Relaxed structures: Fm-3m Ca(100) on P4/mmm Ca3BN3(110)

8 cells of Ca(100) on 3 of Ca3BN3(110), with [011] along [001]; the film is strained by +3.1% and −4.3% in the plane and +0.4% along its normal. The learned potential PET-MAD placed the film on the substrate, for up to three pairs of terminations. DFT then relaxed up to 6 Å on each side of the interface, with the rest of the substrate held and the rest of the film rigid, and the same atoms of each slab alone.

The interface (B27Ca121N81), relaxed in r2SCAN+rVV10:
229
Lattice="0 8.0988 0 -15.0383 0 0 0 0 48" pbc="T T F"
Ca -12.53 2.194 6.954
Ca -7.517 2.194 6.954
Ca -2.505 2.194 6.954
N -10.031 2.688 7.01
N -5.018 2.688 7.01
N -0.005 2.688 7.01
B -10.026 4.04 6.962
B -5.013 4.04 6.962
B 0 4.04 6.962
N -15.035 5.391 7.018
N -10.022 5.391 7.018
N -5.009 5.391 7.018
Ca -12.53 5.897 6.955
Ca -7.517 5.897 6.955
Ca -2.504 5.897 6.955
Ca -15.035 8.097 7.091
N -12.535 8.093 7.065
Ca -10.022 8.097 7.091
N -7.522 8.093 7.065
Ca -5.01 8.097 7.091
N -2.51 8.093 7.065
Ca -10.025 2.271 9.466
Ca -5.013 2.271 9.466
Ca 0 2.271 9.466
N -12.535 2.705 9.476
N -7.522 2.705 9.476
N -2.509 2.705 9.476
B -12.531 4.05 9.47
B -7.518 4.05 9.47
B -2.506 4.05 9.47
N -12.529 5.395 9.48
N -7.517 5.395 9.48
N -2.504 5.395 9.48
Ca -15.037 5.825 9.467
Ca -10.024 5.825 9.467
Ca -5.011 5.825 9.467
Ca -12.531 8.096 9.512
N -10.025 8.097 9.478
Ca -7.519 8.096 9.512
N -5.013 8.097 9.478
Ca -2.506 8.096 9.512
N 0 8.097 9.478
N -12.532 0 11.977
Ca -10.026 0 11.977
N -7.519 0 11.977
Ca -5.013 0 11.977
N -2.506 0 11.977
Ca 0 0 11.977
Ca -12.532 2.25 11.977
Ca -7.519 2.25 11.977
Ca -2.506 2.25 11.977
N -10.026 2.703 11.977
N -5.013 2.703 11.977
N 0 2.703 11.977
B -10.026 4.049 11.977
B -5.013 4.049 11.977
B 0 4.049 11.977
N -10.026 5.396 11.977
N -5.013 5.396 11.977
N 0 5.396 11.977
Ca -12.532 5.848 11.977
Ca -7.519 5.848 11.977
Ca -2.506 5.848 11.977
Ca -12.532 0 14.483
N -10.026 0 14.483
Ca -7.519 0 14.483
N -5.013 0 14.483
Ca -2.506 0 14.483
N 0 0 14.483
Ca -10.026 2.25 14.483
Ca -5.013 2.25 14.483
Ca 0 2.25 14.483
N -12.532 2.703 14.483
N -7.519 2.703 14.483
N -2.506 2.703 14.483
B -12.532 4.049 14.483
B -7.519 4.049 14.483
B -2.506 4.049 14.483
N -12.532 5.396 14.483
N -7.519 5.396 14.483
N -2.506 5.396 14.483
Ca -10.026 5.848 14.483
Ca -5.013 5.848 14.483
Ca 0 5.848 14.483
N -12.532 0 16.989
Ca -10.026 0 16.989
N -7.519 0 16.989
Ca -5.013 0 16.989
N -2.506 0 16.989
Ca 0 0 16.989
Ca -12.532 2.25 16.989
Ca -7.519 2.25 16.989
Ca -2.506 2.25 16.989
N -10.026 2.703 16.989
N -5.013 2.703 16.989
N 0 2.703 16.989
B -10.026 4.049 16.989
B -5.013 4.049 16.989
B 0 4.049 16.989
N -10.026 5.396 16.989
N -5.013 5.396 16.989
N 0 5.396 16.989
Ca -12.532 5.848 16.989
Ca -7.519 5.848 16.989
Ca -2.506 5.848 16.989
Ca -12.532 0 19.496
N -10.026 0 19.496
Ca -7.519 0 19.496
N -5.013 0 19.496
Ca -2.506 0 19.496
N 0 0 19.496
Ca -10.026 2.25 19.496
Ca -5.013 2.25 19.496
Ca 0 2.25 19.496
N -12.532 2.703 19.496
N -7.519 2.703 19.496
N -2.506 2.703 19.496
B -12.532 4.049 19.496
B -7.519 4.049 19.496
B -2.506 4.049 19.496
N -12.532 5.396 19.496
N -7.519 5.396 19.496
N -2.506 5.396 19.496
Ca -10.026 5.848 19.496
Ca -5.013 5.848 19.496
Ca 0 5.848 19.496
N -12.532 0 22.002
Ca -10.026 0 22.002
N -7.519 0 22.002
Ca -5.013 0 22.002
N -2.506 0 22.002
Ca 0 0 22.002
Ca -12.532 2.25 22.002
Ca -7.519 2.25 22.002
Ca -2.506 2.25 22.002
N -10.026 2.703 22.002
N -5.013 2.703 22.002
N 0 2.703 22.002
B -10.026 4.049 22.002
B -5.013 4.049 22.002
B 0 4.049 22.002
N -10.026 5.396 22.002
N -5.013 5.396 22.002
N 0 5.396 22.002
Ca -12.532 5.848 22.002
Ca -7.519 5.848 22.002
Ca -2.506 5.848 22.002
Ca -7.51 0.006 24.461
Ca -2.495 0.001 24.471
Ca -10.035 2.27 24.533
Ca -4.997 2.273 24.47
Ca -0.009 2.28 24.491
N -12.514 2.701 24.5
N -7.536 2.706 24.477
N -2.513 2.703 24.471
B -12.517 4.051 24.509
B -7.527 4.055 24.481
B -2.517 4.052 24.487
N -12.513 5.4 24.512
N -7.528 5.404 24.485
N -2.516 5.402 24.489
Ca -10.032 5.817 24.529
Ca -4.998 5.822 24.49
Ca -0.007 5.82 24.501
Ca -12.548 8.096 24.484
N 0.001 0 24.551
N -10.021 8.091 24.592
N -5.011 8.094 24.553
N -5.013 2.702 26.838
N -0.026 2.718 26.834
B -5.001 4.048 26.841
Ca -4.943 0.023 26.925
Ca -0.041 0.001 26.943
B -0.027 4.068 26.914
N -5.03 5.397 26.898
N -0.022 5.419 26.856
Ca -7.456 2.303 26.992
N -10.006 2.685 27.006
N -9.981 5.404 27.015
Ca -7.456 5.857 26.989
Ca -10.038 8.083 26.956
Ca -12.624 2.293 27.063
Ca -2.5 2.312 27.061
B -10.006 4.044 27.064
Ca -12.603 5.824 27.089
Ca -2.506 5.825 27.078
N -12.576 0.013 27.314
N -7.456 0.033 27.3
N -2.498 0.02 27.276
Ca -9.916 2.262 29.489
Ca -6.934 0.08 29.608
Ca -5.492 4.22 29.589
Ca -9.779 5.662 29.566
Ca -12.905 0.01 29.703
Ca -2.45 0.044 29.654
Ca -13.178 4.096 30.447
Ca -1.831 4.117 30.393
Ca -4.031 2.068 32.646
Ca -7.717 2.422 32.567
Ca -4.009 6.202 32.664
Ca -7.697 6.296 32.718
Ca -0.177 1.992 32.776
Ca -11.435 6.257 32.827
Ca -0.17 6.318 32.752
Ca -11.434 2.082 32.852
Ca -13.347 0.149 35.482
Ca -9.588 0.149 35.482
Ca -5.828 0.149 35.482
Ca -2.068 0.149 35.482
Ca -13.347 4.198 35.482
Ca -9.588 4.198 35.482
Ca -5.828 4.198 35.482
Ca -2.068 4.198 35.482
Ca -11.47 2.17 38.257
Ca -7.711 2.17 38.257
Ca -3.951 2.17 38.257
Ca -0.192 2.17 38.257
Ca -11.47 6.22 38.257
Ca -7.711 6.22 38.257
Ca -3.951 6.22 38.257
Ca -0.192 6.22 38.257
Ca -13.348 0.142 40.96
Ca -9.588 0.142 40.96
Ca -5.829 0.142 40.96
Ca -2.069 0.142 40.96
Ca -13.348 4.191 40.96
Ca -9.588 4.191 40.96
Ca -5.829 4.191 40.96
Ca -2.069 4.191 40.96

The strained slab of Fm-3m Ca(100) alone (Ca40), relaxed in r2SCAN+rVV10:
40
Lattice="0 8.0988 0 -15.0383 0 0 0 0 24" pbc="T T F"
Ca -13.356 0.143 6.522
Ca -9.596 0.143 6.522
Ca -5.837 0.143 6.522
Ca -2.077 0.143 6.522
Ca -13.356 4.193 6.522
Ca -9.596 4.193 6.522
Ca -5.837 4.193 6.522
Ca -2.077 4.193 6.522
Ca -11.478 2.172 9.225
Ca -7.719 2.172 9.225
Ca -3.959 2.172 9.225
Ca -0.2 2.172 9.225
Ca -11.478 6.221 9.225
Ca -7.719 6.221 9.225
Ca -3.959 6.221 9.225
Ca -0.2 6.221 9.225
Ca -13.355 0.151 11.999
Ca -9.596 0.151 11.999
Ca -5.836 0.151 11.999
Ca -2.077 0.151 11.999
Ca -13.355 4.2 11.999
Ca -9.596 4.2 11.999
Ca -5.836 4.2 11.999
Ca -2.077 4.2 11.999
Ca -11.478 2.172 14.775
Ca -7.719 2.172 14.775
Ca -3.959 2.172 14.775
Ca -0.2 2.172 14.775
Ca -11.478 6.221 14.775
Ca -7.719 6.221 14.775
Ca -3.959 6.221 14.775
Ca -0.2 6.221 14.775
Ca -13.356 0.143 17.478
Ca -9.596 0.143 17.478
Ca -5.837 0.143 17.478
Ca -2.077 0.143 17.478
Ca -13.356 4.193 17.478
Ca -9.596 4.193 17.478
Ca -5.837 4.193 17.478
Ca -2.077 4.193 17.478
